Relaxed surfaces of Y2AgTl (Fm-3m)

Miller indices refer to the conventional cell with roughly a = 7.4 Å. A slab's termination, or an adsorbate's site, needn't be the most stable one. Unless it was free, the lattice is the bulk crystal's, which may come from another functional.

A (110) slab (6 Ag, 6 Tl and 12 Y atoms), relaxed in r2SCAN:
24
Lattice="5.246 0 0 0 7.419 0 0 0 28.4151" pbc="T T F"
Tl 0 3.71 7.441
Y 2.623 1.895 7.672
Y 2.623 5.524 7.672
Ag 0 0 7.915
Tl 2.623 0 10.274
Y 0 1.874 10.277
Ag 2.623 3.71 10.256
Y 0 5.545 10.277
Ag 0 0 12.834
Y 2.623 1.856 12.893
Tl 0 3.71 12.9
Y 2.623 5.563 12.893
Tl 2.623 0 15.515
Y 0 1.853 15.522
Y 0 5.566 15.522
Ag 2.623 3.71 15.581
Y 2.623 1.836 18.138
Tl 0 3.71 18.141
Y 2.623 5.583 18.138
Ag 0 0 18.159
Ag 2.623 3.71 20.5
Y 0 1.814 20.743
Y 0 5.605 20.743
Tl 2.623 0 20.974

A (111) slab (8 Ag, 8 Tl and 16 Y atoms), relaxed in r2SCAN:
32
Lattice="5.246 0 0 0 9.0864 0 0 0 32.4335" pbc="T T F"
Ag 0 9.062 8.098
Y 0 2.995 8.814
Y 2.623 7.597 8.818
Tl 0 6.005 9.535
Tl 2.623 1.574 9.628
Y 2.623 4.569 10.836
Y 0 9.076 10.94
Ag 0 3.038 11.903
Ag 2.623 7.575 11.978
Y 2.623 1.533 12.993
Y 0 6.044 12.976
Tl 0 0.001 14.109
Tl 2.623 4.545 14.073
Y 0 3.027 15.149
Y 2.623 7.575 15.129
Ag 2.623 1.513 16.23
Ag 0 6.059 16.203
Y 2.623 4.545 17.285
Y 0 9.084 17.305
Tl 2.623 7.571 18.324
Tl 0 3.027 18.361
Y 0 6.039 19.44
Y 2.623 1.528 19.457
Ag 2.623 4.534 20.53
Ag 0 9.083 20.456
Y 2.623 7.583 21.493
Y 0 3.003 21.597
Tl 0 5.998 22.806
Tl 2.623 1.567 22.898
Y 2.623 4.577 23.619
Y 0 9.062 23.615
Ag 2.623 7.596 24.336

A (331) slab (14 Ag, 14 Tl and 28 Y atoms), relaxed in r2SCAN:
56
Lattice="10.4921 0 0 2.623 11.4335 0 0 0 27.2143" pbc="T T F"
Ag 2.623 11.176 8.108
Y 10.506 9.516 8.246
Tl 2.624 7.762 8.297
Y 5.232 9.52 8.256
Tl 7.868 7.817 8.416
Y 5.256 6.038 8.934
Y 10.484 6.035 8.931
Ag 2.615 4.266 9.573
Ag 7.875 4.285 9.578
Y 10.488 2.418 9.78
Y 5.251 2.456 9.784
Tl 2.669 0.702 9.919
Tl 7.826 0.68 9.931
Y 7.868 10.338 10.614
Y 2.623 10.3 10.782
Ag 5.251 8.426 11.121
Ag 10.486 8.426 11.11
Y 2.622 6.651 11.438
Y 7.87 6.648 11.484
Tl 5.24 4.832 11.938
Tl 10.498 4.834 11.936
Y 2.617 2.958 12.303
Y 7.875 2.95 12.294
Ag 5.246 1.211 12.821
Ag 10.492 1.24 12.863
Y 5.256 10.841 13.142
Y 10.48 10.834 13.149
Tl 7.866 9.06 13.557
Tl 2.626 8.993 13.657
Y 5.236 7.212 14.072
Y 10.504 7.218 14.065
Ag 2.623 5.408 14.394
Ag 7.869 5.379 14.352
Y 5.252 3.661 14.911
Y 10.486 3.669 14.921
Tl 2.629 1.787 15.276
Tl 7.863 1.785 15.278
Y 2.622 11.404 15.731
Y 7.87 11.401 15.776
Ag 5.241 9.627 16.093
Ag 10.498 9.627 16.104
Y 7.869 7.753 16.432
Y 2.624 7.715 16.6
Tl 5.2 5.917 17.295
Tl 10.535 5.939 17.283
Y 2.618 4.164 17.43
Y 7.873 4.202 17.434
Ag 10.486 2.335 17.636
Ag 5.254 2.354 17.641
Y 2.613 0.581 18.28
Y 7.877 0.584 18.284
Tl 2.624 10.236 18.798
Tl 7.868 10.291 18.917
Y 5.26 8.533 18.958
Y 10.479 8.537 18.968
Ag 7.869 6.877 19.106

A (211) slab (7 Ag, 7 Tl and 14 Y atoms), relaxed in r2SCAN:
28
Lattice="5.246 0 0 0 12.8501 0 0 0 24.3864" pbc="T T F"
Y 2.623 7.476 7.749
Tl 2.623 10.684 7.705
Y 2.623 0.957 7.801
Ag 2.623 4.212 7.95
Tl 0 6.411 8.98
Y 0 3.213 9.124
Y 0 9.695 9.104
Ag 0 0.008 9.153
Ag 2.623 8.68 10.554
Tl 2.623 2.189 10.712
Y 2.623 5.402 10.684
Y 2.623 11.815 10.721
Y 0 1.064 12.199
Ag 0 4.283 12.193
Y 0 7.503 12.187
Tl 0 10.708 12.193
Y 2.623 3.165 13.702
Tl 2.623 6.378 13.675
Y 2.623 9.602 13.666
Ag 2.623 12.737 13.832
Ag 0 8.559 15.234
Y 0 5.353 15.262
Y 0 11.722 15.282
Tl 0 2.156 15.407
Ag 2.623 4.354 16.437
Y 2.623 1.09 16.638
Y 2.623 7.609 16.585
Tl 2.623 10.733 16.682

A (110) slab (4 Ag, 4 Tl and 8 Y atoms), relaxed in r2SCAN:
16
Lattice="5.246 0 0 0 7.419 0 0 0 23.169" pbc="T T F"
Tl 0 3.71 7.427
Y 2.623 1.908 7.675
Y 2.623 5.511 7.675
Ag 0 0 7.919
Tl 2.623 0 10.256
Y 0 1.877 10.284
Ag 2.623 3.71 10.313
Y 0 5.542 10.284
Ag 0 0 12.856
Y 2.623 1.832 12.885
Tl 0 3.71 12.913
Y 2.623 5.587 12.885
Ag 2.623 3.71 15.25
Y 0 1.801 15.494
Y 0 5.618 15.494
Tl 2.623 0 15.742

A (110) slab with H2O added as an adsorbate (8 Ag, 2 H, 1 O, 8 Tl and 16 Y atoms), relaxed in r2SCAN with the first 16 atoms held:
35
Lattice="5.246 7.419 0 -5.246 7.419 0 0 0 23.169" pbc="T T F"
Tl 0 3.71 6.177
Tl 0 11.129 6.177
Y -2.623 5.511 6.425
Y 2.623 5.511 6.425
Y -2.623 9.327 6.425
Y 2.623 9.327 6.425
Ag 0 0 6.669
Ag 0 7.419 6.669
Y 0 1.877 9.034
Y 0 5.542 9.034
Tl -2.623 7.419 9.006
Tl 2.623 7.419 9.006
Y 0 9.296 9.034
Y 0 12.961 9.034
Ag -2.623 3.71 9.063
Ag 2.623 3.71 9.063
Y -2.622 5.602 11.639
Y 2.619 5.589 11.641
Ag -0.005 7.42 11.613
Ag 5.241 7.411 11.613
Y -2.627 9.244 11.641
Y 2.623 9.231 11.638
Tl -0.013 3.707 11.674
Tl 0.006 11.127 11.666
Ag -2.533 11.125 13.98
Ag 2.404 11.124 13.957
Y 0.017 1.804 14.26
Y 0.017 5.602 14.263
Y -0.015 9.21 14.256
Y -0.015 13.034 14.259
Tl -2.624 7.403 14.533
Tl 2.622 7.424 14.533
H -1.396 3.702 15.882
O -0.391 3.702 15.897
H -0.083 3.701 16.816

A (110) slab with H2O added as an adsorbate (8 Ag, 2 H, 1 O, 8 Tl and 16 Y atoms), relaxed in r2SCAN with the first 16 atoms held:
35
Lattice="5.246 7.419 0 -5.246 7.419 0 0 0 23.169" pbc="T T F"
Tl 0 3.71 6.177
Tl 0 11.129 6.177
Y -2.623 5.511 6.425
Y 2.623 5.511 6.425
Y -2.623 9.327 6.425
Y 2.623 9.327 6.425
Ag 0 0 6.669
Ag 0 7.419 6.669
Y 0 1.877 9.034
Y 0 5.542 9.034
Tl -2.623 7.419 9.006
Tl 2.623 7.419 9.006
Y 0 9.296 9.034
Y 0 12.961 9.034
Ag -2.623 3.71 9.063
Ag 2.623 3.71 9.063
Ag 0.006 7.401 11.644
Y -2.623 9.267 11.618
Y 2.621 9.254 11.609
Ag -0.008 14.818 11.588
Tl -0.007 3.753 11.685
Y -2.613 5.606 11.662
Y 2.617 5.601 11.664
Tl 0.006 11.141 11.659
Ag -2.608 11.098 14.005
Ag 2.587 11.082 14.006
Y -0.021 1.771 14.187
Y 0.015 9.215 14.234
Y 0.013 13.017 14.253
Y 0.002 5.575 14.426
Tl 2.619 7.409 14.487
Tl -2.632 7.476 14.455
H -1.514 4.574 16.528
O -0.806 5.236 16.64
H -1.282 6.067 16.824

A (110) slab with NH3 added as an adsorbate (8 Ag, 3 H, 1 N, 8 Tl and 16 Y atoms), relaxed in r2SCAN with the first 16 atoms held:
36
Lattice="5.246 7.419 0 -5.246 7.419 0 0 0 23.169" pbc="T T F"
Tl 0 3.71 6.177
Tl 0 11.129 6.177
Y -2.623 5.511 6.425
Y 2.623 5.511 6.425
Y -2.623 9.327 6.425
Y 2.623 9.327 6.425
Ag 0 0 6.669
Ag 0 7.419 6.669
Y 0 1.877 9.034
Y 0 5.542 9.034
Tl -2.623 7.419 9.006
Tl 2.623 7.419 9.006
Y 0 9.296 9.034
Y 0 12.961 9.034
Ag -2.623 3.71 9.063
Ag 2.623 3.71 9.063
Ag -0.001 7.41 11.625
Y -2.623 9.261 11.622
Y 2.622 9.26 11.624
Ag -0.001 14.819 11.573
Tl -0.002 3.757 11.673
Y -2.619 5.607 11.667
Y 2.619 5.606 11.665
Tl 0 11.144 11.655
Ag -2.628 11.098 14.018
Ag 2.625 11.097 14.018
Y 0.002 1.758 14.17
Y -0.003 9.232 14.222
Y -0.003 13.016 14.25
Y 0.003 5.594 14.412
Tl -2.621 7.432 14.503
Tl 2.619 7.438 14.506
N -0.043 5.235 16.849
H -0.873 4.723 17.133
H 0.772 4.727 17.181
H -0.061 6.136 17.32
